Relaxed surfaces of MgZnS2 (P-4m2)

Miller indices refer to the conventional cell with roughly a = 3.9 Å, c = 5.5 Å. A slab's termination, or an adsorbate's site, needn't be the most stable one. Unless it was free, the lattice is the bulk crystal's, which may come from another functional.

A (112) slab with CO added as an adsorbate (CMg4OS8Zn4), relaxed in RPBE with the first 8 atoms held:
18
Lattice="5.6314 0 0 0 7.9721 0 0 0 20.3853" pbc="T T F"
S 4.341 1.962 5.814
S 4.203 6.062 5.866
Mg 5.411 4.042 6.359
Zn 5.354 7.971 6.427
Mg 2.914 1.992 7.803
Zn 2.92 5.997 7.837
S 1.53 4.045 8.028
S 1.487 7.936 7.965
S 4.303 2.056 9.925
S 4.331 5.952 9.855
Zn 0.102 4.016 10.035
Mg 0.103 0.014 10.068
Zn 2.52 2.029 11.444
Mg 2.707 5.956 11.671
S 1.379 3.945 12.012
S 1.515 0.065 12.074
C 3.973 5.919 13.749
O 4.422 5.929 14.791
